Relaxed structures: amorphous Ge36In9As6Se49

A learned potential made each cell by melting and quenching, and DFT then relaxed it at 0 K.

A cell of the glass, with its volume free (As6Ge35In8Se48), relaxed in r2SCAN+rVV10:
97
Lattice="13.8118 0 0 0 13.8118 0 0 0 13.8118" pbc="T T T"
As 13.722 3.029 0.002
Ge 1.125 5.146 0.11
As 6.136 2.157 0.5
Se 3.41 5.154 0.528
Ge 7.913 8.11 0.864
Ge 7.028 13.556 0.897
Se 10.115 7.209 0.984
In 11.429 9.449 1.371
Se 4.619 12.782 1.368
Se 13.765 6.845 1.462
Ge 9.942 2.444 1.707
Ge 3.676 10.201 1.848
As 13.748 10.703 1.821
Se 6.302 6.715 1.938
Se 1.923 1.404 2.11
Ge 1.569 8.823 2.149
Ge 12.414 2.841 2.152
In 3.164 3.667 2.647
Se 7.688 9.883 2.559
Ge 6.732 2.678 2.796
Ge 5.52 8.796 2.928
Se 10.669 12.575 2.93
Se 8.654 4.049 3
As 13.754 1.136 3.41
Ge 9.501 0.707 3.454
Se 7.126 0.412 3.71
Se 11.813 4.581 3.68
Ge 13.607 6.091 3.795
In 1.844 12.086 3.778
Ge 8.947 7.72 4.027
Se 11.009 9.273 4.13
Se 5.241 3.803 4.186
Se 1.855 5.028 4.561
Se 1.413 9.083 4.587
Ge 11.522 11.672 5.063
As 5.325 7.958 5.335
Ge 13.052 8.095 5.349
In 0.914 2.63 5.385
Se 10.376 1.497 5.58
Se 3.337 1.522 5.907
Se 7.539 8.799 5.932
Se 4.906 11.906 5.937
Se 9.923 6.037 6.205
Se 9.365 11.691 6.379
Ge 8.48 2.915 6.732
Ge 4.402 9.754 6.866
Se 12.84 3.582 7.036
Ge 3.22 13.275 6.962
Se 1.151 12.134 7.065
Ge 12.181 6.196 7.183
Se 7.272 0.575 7.533
Ge 9.727 0.015 7.723
Se 0.649 8.309 7.783
Ge 8.674 7.439 7.862
Ge 2.142 10.114 7.921
Ge 10.196 9.911 7.995
Se 6.864 5.705 8.109
Se 3.323 6.125 8.13
Se 9.8 3.201 8.832
Se 5.702 9.397 8.876
Se 12.238 11.143 8.862
Se 2.06 2.773 9.151
Ge 5.175 7.086 9.192
Ge 13.453 3.037 9.275
Se 3.928 13.207 9.304
Ge 12.264 0.897 9.651
Se 11.57 6.655 9.736
In 6.362 0.68 9.982
In 13.236 8.949 10.045
Se 8.836 10.669 10.004
In 7.826 4.246 10.189
Ge 10.589 12.503 10.166
Se 2.19 9.714 10.336
In 3.432 4.789 10.404
Ge 2.295 0.781 10.465
Se 0.328 13.381 10.613
Se 5.585 3.012 10.756
Ge 12.886 4.92 10.811
Se 5.055 6.545 11.471
Se 1.142 5.941 11.599
Se 8.908 1.155 11.84
Ge 11.291 1.795 11.832
Ge 9.723 9.067 11.85
Se 6.323 12.694 11.948
Ge 2.484 11.031 12.374
Se 7.346 8.814 12.533
Ge 11.792 12.178 12.475
Se 3.174 1.288 12.588
Se 8.485 4.964 12.607
Se 13.146 8.782 12.629
As 11.683 4.106 12.802
Ge 4.114 12.907 12.846
Ge 0.086 10.991 13.218
Se 3.781 9.313 13.383
Ge 8.362 2.765 13.537
Se 9.957 11.001 13.575
Se 11.852 0.425 13.75

A cell of the glass, with its volume free (As6Ge36In10Se49), relaxed in r2SCAN+rVV10:
101
Lattice="13.9793 0 0 0 13.9793 0 0 0 13.9793" pbc="T T T"
Se 10.892 13.123 0.029
Se 1.321 2.516 0.176
Ge 8.424 13.295 0.653
Ge 10.811 7.945 0.776
Se 1.377 12.774 0.802
Se 12.822 9.4 0.934
Se 13.728 5.553 1.003
Se 10.294 4.039 1.173
Ge 7.287 11.027 1.347
Ge 3.393 11.316 1.509
Se 2.837 8.431 1.683
Se 8.327 1.227 2.13
In 12.359 11.945 2.113
Se 4.373 1.901 2.151
In 1.417 1.043 2.342
In 0.454 7.713 2.263
Ge 11.908 5.282 2.439
Ge 8.632 5.657 2.521
Se 12.726 0.831 2.614
As 5.498 12.508 2.62
Se 6.488 8.601 2.866
Se 5.403 5.545 3.09
As 10.612 7.241 3.126
Ge 6.269 0.749 3.253
Se 10.07 11.894 3.467
Ge 4.161 3.639 3.737
Ge 2.292 11.707 3.835
Se 1.824 4.022 3.884
In 4.107 7.992 3.904
Se 13.935 11.069 4.265
Se 12.621 4.16 4.532
Se 8.652 4.202 4.615
Se 2.305 0.114 4.701
Ge 7.446 9.72 4.748
Ge 12.495 1.682 4.821
Se 0.198 7.531 4.847
Ge 5.695 11.584 4.889
Ge 9.955 9.837 5.026
As 10.156 1.086 5.334
Se 3.596 10.392 5.428
In 6.387 5.393 5.645
Ge 1.596 5.779 5.565
Ge 10.869 12.718 5.643
Ge 6.787 1.207 5.697
Se 4.974 2.983 5.904
Ge 0.306 0.403 6.12
In 10.615 4.773 6.215
Se 3.689 6.69 6.223
Se 6.721 8.135 6.456
Ge 13.237 12.081 6.461
Se 5.403 13.296 6.489
Se 10.878 7.28 6.823
Se 9.347 11.444 6.92
Se 0.458 5.131 7.543
Ge 10.33 1.385 7.718
Se 7.648 4.899 8.024
Se 1.38 1.394 8.085
Se 1.349 9.04 8.065
In 8.556 7.391 8.198
Se 11.461 3.391 8.254
Ge 2.569 3.85 8.415
In 13.08 7.625 8.354
Se 8.312 0.708 8.698
Se 11.746 13.799 8.904
Ge 0.288 11.127 9.127
Se 11.994 9.976 9.246
Se 5.322 2.682 9.447
Se 5.203 9.07 9.648
Se 6.002 12.583 9.555
Ge 5.835 5.114 9.699
In 3.218 12.284 9.712
In 13.485 1.691 9.974
Ge 3.891 6.977 10.105
Ge 1.681 8.255 10.445
Se 9.548 7.98 10.486
Ge 9.77 0.118 10.572
Se 1.927 3.686 10.848
Se 13.693 6.724 10.755
Se 9.162 11.69 10.831
Se 8.934 3.464 11.006
Ge 11.013 5.027 10.986
Ge 4.028 2.629 11.415
Ge 12.55 9.117 11.55
Se 0.83 10.306 11.6
Se 13.927 13.635 11.574
Ge 6.893 12.369 11.662
Se 12.392 3.108 11.924
Ge 6.999 4.727 11.888
Se 3.745 0.301 12.039
Ge 5.746 8.998 11.958
Ge 8.046 8.219 12.32
Ge 10.207 1.87 12.522
Se 4.421 7.136 12.555
Ge 10.875 11.039 12.567
Se 7.448 0.465 12.695
Ge 1.566 0.475 13.011
Se 5.307 3.566 13.179
As 5.618 11.084 13.306
Ge 10.293 5.828 13.371
As 7.832 6.21 13.664
As 9.248 9.644 13.905

A cell of the glass, with its volume free (As6Ge35In8Se47), relaxed in r2SCAN+rVV10:
96
Lattice="13.6024 0 0 0 13.6024 0 0 0 13.6024" pbc="T T T"
Se 13.021 8.394 0.02
Se 8.642 2.689 0.101
Ge 10.716 7.6 0.094
Se 6.744 13.156 0.051
Ge 12.178 1.139 0.488
Ge 3.493 7.543 0.503
Ge 11.051 3.624 0.58
Se 3.379 1.23 1.037
Se 0.441 4.586 1.065
Se 5.52 9.186 1.108
Se 9.524 9.43 1.147
Se 4.775 5.444 1.154
Se 1.794 10.975 1.17
Ge 12.834 10.593 1.356
Se 10.337 13.42 1.463
In 2.796 3.708 1.811
Ge 7.889 5.562 1.751
Se 10.524 5.742 1.86
Ge 7.648 8.154 1.992
Ge 13.497 6.868 2.321
In 1.924 13.214 2.543
Se 13.352 1.242 2.67
Se 2.368 7.475 2.783
Se 6.548 2.01 3.289
Ge 7.318 13.103 3.335
Se 10.389 2.752 3.619
Ge 2.107 9.922 3.592
Se 5.005 12.049 3.616
Se 13.194 9.535 3.712
In 5.071 5.783 3.905
As 7.369 9.309 4.142
Ge 11.503 0.449 4.273
Se 7.668 5.407 4.311
As 3.361 3.79 4.392
As 0.043 5.366 4.585
As 10.122 10.632 4.601
Se 5.226 8.284 4.702
As 9.516 8.258 4.944
Ge 4.888 2.032 5.077
Ge 8.196 3.002 5.069
Se 1.737 12.977 5.101
Ge 11.834 3.814 5.24
Ge 4.05 13.304 5.341
Ge 12.397 11.242 5.469
Se 7.879 0.067 5.715
Se 13.313 7.13 6.187
Se 12.661 1.751 6.272
Ge 1.682 4.099 6.318
Ge 8.97 11.728 6.428
Se 10.483 4.959 6.856
Se 5.926 2.848 7.062
Se 3.399 5.735 7.128
Se 2.549 9.739 7.11
Ge 8.735 8.406 7.26
As 7.172 10.285 7.314
Se 2.495 1.864 7.534
Se 4.865 12.76 7.537
Ge 10.467 1.524 7.661
In 4.941 8.186 7.699
Ge 12.426 9.923 7.772
Se 10.744 12.577 7.84
Se 7.49 6.504 8.028
Ge 12.121 6.317 8.214
Ge 0.97 8.547 8.482
Ge 4.626 1.481 8.64
Se 0.742 12.805 8.616
Se 10.491 8.903 8.806
Ge 2.074 6.338 8.99
Se 0.309 4.666 9.084
Ge 9.243 5.275 9.187
In 3.029 11.484 9.154
In 0.586 1.778 9.377
Ge 7.252 10.973 9.635
Se 7.404 13.356 9.622
Se 8.049 3.153 9.653
Se 11.581 1.765 9.915
Ge 13.181 11.127 9.909
Ge 3.92 3.807 10.276
Se 5.158 10.117 10.472
Se 1.385 9.689 10.672
Ge 10.345 13.118 10.657
Se 3.493 6.164 10.936
Ge 10.206 6.711 11.337
In 5.591 0.559 11.35
Se 8.697 10.196 11.358
Se 1.771 2.831 11.576
Se 3.334 12.872 11.62
Ge 7.608 3.858 11.846
Se 11.517 4.577 11.944
Se 12.22 11.936 11.902
Ge 0.418 5.257 12.14
Se 7.835 6.177 12.175
Se 5.348 3.085 12.307
Ge 1.649 0.621 12.85
In 6.546 10.616 12.78
Ge 9.078 0.228 13.026

A cell of the glass, with its volume free (As6Ge37In10Se51), relaxed in r2SCAN+rVV10:
104
Lattice="14.1181 0 0 0 14.1181 0 0 0 14.1181" pbc="T T T"
Ge 7.964 13.113 0.173
Se 2.095 5.159 0.311
In 7.15 2.809 0.53
Ge 4.484 5.509 0.469
Ge 3.226 9.212 0.542
Se 4.044 11.455 0.498
Se 13.732 2.31 0.642
Ge 9.8 7.139 0.629
Se 6.194 0.434 1.123
Se 7.459 7.719 1.472
Se 9.945 4.725 1.634
Se 10.97 0.111 1.653
Ge 0.476 7.356 1.759
Ge 10.801 11.568 1.814
Se 3.415 2.252 2.202
Se 8.396 11.792 2.468
Se 3.01 8.048 2.631
Ge 4.531 4.284 2.651
As 10.64 8.31 2.756
Se 0.682 13.88 2.94
Se 6.868 3.828 3.036
As 12.968 8.915 3.119
Ge 1.469 3.427 3.274
Ge 10.72 5.956 3.525
Ge 12.542 13.885 3.636
In 6.455 1.285 3.719
In 7.879 9.273 3.725
Se 5.433 10.333 4.04
Se 12.892 5.298 4.062
As 11.947 11.557 4.115
Se 2.056 11.113 4.429
Se 3.111 5.051 4.476
Se 4.514 13.918 4.468
Se 8.78 0.882 4.764
Ge 0.827 1.408 4.753
Ge 8.272 12.716 4.89
Ge 3.299 9.036 4.983
Se 12.549 1.559 5.15
Ge 12.888 7.516 5.185
Se 6.256 7.167 5.261
Ge 5.801 12.174 5.586
Se 9.744 5.131 5.696
As 9.402 9.493 5.932
As 10.298 11.793 5.891
Se 0.953 7.689 6.027
Ge 7.418 5.464 6.492
Se 6.401 3.344 6.618
Ge 2.001 11.951 6.627
Ge 2.97 3.634 6.662
Se 1.563 0.227 6.87
Se 0.627 3.644 6.922
Ge 10.883 7.21 6.933
Ge 4.014 1.266 7.148
Ge 6.345 8.394 7.403
As 7.707 10.391 7.459
Se 0.051 10.923 7.48
Ge 4.307 11.645 7.668
Ge 8.321 2.084 7.814
Se 4.186 9.211 8.036
Se 3.495 5.545 8.121
In 0.76 6.05 8.05
Se 11.087 13.774 8.26
Se 6.907 0.128 8.449
Se 12.154 5.624 8.462
Se 7.304 6.536 8.626
Se 11.15 9.369 9.084
In 13.232 12.575 9.197
Se 3.103 1.926 9.438
Se 0.513 8.037 9.961
In 8.48 10.053 10.019
Ge 12.3 7.409 10.092
Ge 4.218 12.515 10.084
Se 7.591 3.085 10.175
Ge 3.702 4.331 10.345
Ge 9.949 14.104 10.284
Se 14.044 0.603 10.553
Se 2.242 11.311 10.739
Ge 7.512 0.678 10.834
Ge 4.686 0.784 10.924
Se 1.149 4.308 10.893
Ge 11.938 10.827 10.944
Se 5.951 11.062 11.064
Se 11.743 3.294 11.171
Se 3.773 7.341 11.322
Se 9.768 11.912 11.475
Ge 11.858 0.901 11.602
Ge 9.299 4.143 11.655
Se 8.106 8.047 11.686
In 1.304 6.738 12.201
In 1.345 13.166 12.248
Ge 11.028 7.202 12.276
Se 11.892 9.443 12.894
Se 5.639 4.107 13.036
Se 3.16 0.763 13.053
In 1.68 2.926 13.058
Se 9.406 2.338 13.42
Ge 4.663 7.693 13.432
Ge 6.784 8.879 13.483
Ge 6.21 11.324 13.508
Se 12.971 6.256 13.654
In 11.827 3.908 13.845
Ge 12.543 0.322 13.938
Se 0.976 9.003 13.907
Se 13.709 12.411 14.002

A cell of the glass, with its volume free (As6Ge35In8Se47), relaxed in r2SCAN+rVV10:
96
Lattice="13.7346 0 0 0 13.7346 0 0 0 13.7346" pbc="T T T"
Ge 1.135 1.265 0.075
Ge 4.643 5.286 0.057
Ge 12.355 7.216 0.602
Se 2.085 10.201 0.571
Se 13.234 13.255 0.612
Se 5.938 9.13 0.684
Se 10.601 5.58 0.829
Se 11.919 9.531 0.862
Se 0.981 4.578 1.147
Se 10.054 1.53 1.544
Ge 8.451 6.717 1.578
Ge 9.008 13.056 1.56
Se 6.255 2.402 1.878
Ge 6.457 13.153 2.048
As 0.467 6.658 2.183
Se 3.325 13.295 2.158
Se 4.555 5.988 2.309
Ge 6.436 10.695 2.553
Ge 8.409 2.527 2.931
Ge 2.445 11.135 2.893
Se 10.282 11.873 3.236
As 2.707 2.817 3.307
Ge 4.932 3.834 3.29
Se 8.388 4.865 3.379
Se 9.725 8.035 3.42
Se 12.654 3.095 3.648
In 13.451 12.303 3.552
Ge 8.65 10.155 3.74
Se 4.511 10.048 3.805
Ge 13.196 5.332 4.121
Ge 3.317 0.653 4.274
In 2.15 8.307 4.782
Se 13.155 9.62 4.841
Se 8.812 1.491 5.024
Se 5.367 0.231 5.312
Ge 5.928 4.422 5.47
Se 6.133 6.822 5.464
Ge 2.235 3.484 5.574
In 8.841 6.558 5.566
Ge 11.984 1.908 5.787
Se 1.177 5.592 5.821
Se 11.645 6.249 5.755
Se 1.648 13.479 5.777
Ge 8.641 10.246 6.226
Ge 0.694 1.853 6.584
Ge 7.573 2.851 6.585
Se 6.563 11.099 6.81
Se 10.628 11.653 6.836
Ge 11.427 4.121 6.944
Ge 12.719 10.228 7.013
Se 4.081 3.963 7.065
Se 3.219 9.36 7.346
Se 9.047 4.571 7.464
In 5.379 1.607 7.564
Se 9.008 8.331 7.572
Ge 5.83 8.742 7.564
Se 12.864 8.315 8.405
As 0.26 11.732 8.575
As 11.47 1.045 8.894
Se 1.495 1.938 8.872
Se 12.436 4.726 9.07
Se 8.386 13.156 9.121
Ge 10.259 11.597 9.262
Se 6.274 4.311 9.395
Ge 9.095 1.829 9.538
Ge 6.001 6.71 9.588
Ge 2.648 9.051 9.648
Ge 13.102 2.539 9.788
Ge 2.806 13.122 9.751
Se 5.072 0.623 9.943
Se 2.16 5.208 9.885
As 0.248 9.725 10.091
As 12.269 12.785 10.074
Ge 9.912 9.213 10.208
Ge 3.659 6.92 10.478
Se 4.136 10.808 10.477
Se 9.414 6.308 10.637
Se 7.588 10.051 10.931
In 5.936 2.821 11.483
Ge 7.345 6.799 11.708
In 7.859 12.767 11.722
Se 8.369 1.758 11.97
Ge 11.01 4.972 11.974
Se 12.92 6.842 12.038
Se 13.384 2.734 12.138
Se 2.417 13.43 12.235
In 1.197 4.999 12.28
Ge 0.553 11.732 12.737
Ge 10.292 9.857 12.83
Se 3.4 7.129 12.891
Se 3.814 3.181 13.083
Ge 7.942 8.812 13.055
In 4.31 10.86 13.098
Se 10.098 12.294 13.108
Se 6.979 4.968 13.264
Se 5.777 13.065 13.352

A cell of the glass, with its volume free (As6Ge37In10Se51), relaxed in r2SCAN+rVV10:
104
Lattice="14.0945 0 0 0 14.0945 0 0 0 14.0945" pbc="T T T"
Se 5.937 1.722 0.042
In 4.947 13.332 0.094
Se 13.49 13.466 0.139
Ge 13.226 9.403 0.217
Se 2.974 10.076 0.155
Se 6.586 8.707 0.277
Se 8.753 13.442 0.416
As 13.268 7.014 0.713
Ge 12.872 1.747 0.905
Se 6.055 5.067 0.98
Ge 10.929 4.664 1.078
Se 9.8 6.834 1.107
Se 2.478 3.151 1.37
As 9.312 2.872 1.47
Se 1.294 6.89 1.776
Ge 5.137 7.294 1.807
Se 2.899 13.661 1.871
Se 6.23 11.834 1.964
Se 10.714 11.284 2.297
Ge 5.913 1.765 2.482
Ge 12.906 10.351 2.5
As 10.81 1.224 2.562
Ge 7.536 13.828 2.595
Ge 1.095 4.577 2.745
Ge 7.408 3.803 2.793
As 12.612 4.79 2.871
Ge 3.317 1.772 3.196
In 8.505 6.133 3.357
Se 14.027 12.246 3.385
In 4.069 11.991 3.522
Se 6.852 8.18 3.6
Se 2.845 9.641 3.654
Ge 12.022 2.746 4.094
Ge 11.543 12.894 4.059
Se 12.965 8.951 4.504
Se 8.439 13.141 4.703
Se 14.01 1.527 4.754
Se 4.695 5.288 4.847
Se 10.51 6.207 4.952
Ge 1.618 3.489 5.154
Se 8.489 3.03 5.511
Ge 5.705 7.328 5.539
Ge 11.569 10.78 5.498
In 0.857 10.736 5.554
Ge 4.065 9.254 5.689
Se 9.349 9.898 5.712
Se 0.112 5.292 5.834
Se 5.318 1.193 5.876
Se 5.182 11.419 5.947
Se 1.993 13.151 6.094
Ge 7.742 0.87 6.212
Ge 10.804 3.023 6.277
Ge 9.462 7.689 6.487
In 4.97 3.781 6.989
In 13.534 13.955 7.033
Se 10.935 0.75 7.239
Se 2.271 9.06 7.23
Se 7.275 7.064 7.294
Se 12.963 11.307 7.435
Se 2.548 2.776 7.638
Ge 3.678 12.412 7.753
Ge 14.054 5.401 8.168
As 10.428 4.484 8.297
Ge 10.923 6.918 8.299
Se 13.219 7.642 8.289
Se 8.604 11.939 8.311
Ge 4.778 0.528 8.351
Ge 7.194 13.88 8.418
Se 3.788 6.248 8.697
Se 6.711 3.482 8.847
Se 5.613 10.135 9.031
Ge 2.116 4.632 9.104
Ge 3.115 10.422 9.275
Se 13.882 0.856 9.496
As 12.493 4.003 9.464
Ge 11.372 1.125 9.955
In 5.529 5.192 10.351
Se 8.016 0.67 10.511
Ge 8.954 12.57 10.547
Se 10.308 7.327 10.555
Se 11.266 12.753 10.952
Ge 12.004 5.753 11.133
Se 6.943 7.278 11.113
Se 0.562 11.41 11.099
Ge 5.853 10.687 11.327
Ge 2.286 3.636 11.44
Se 1.568 7.87 11.642
Se 4.678 12.727 11.664
In 0.571 13.909 11.836
Se 2.701 1.334 11.908
Se 8.159 10.872 11.98
Se 8.677 4.212 12.112
Ge 5.214 8.543 12.336
Se 4.157 4.619 12.477
Ge 13.908 6.427 12.498
Se 11.519 1.91 12.803
Ge 10.967 4.237 12.767
Se 0.445 4.165 12.862
Ge 1.069 9.999 12.901
Se 11.239 9.767 13.142
Ge 8.544 1.698 13.354
In 7.785 6.322 13.487
Ge 3.255 7.526 13.625
In 11.129 12.33 13.772
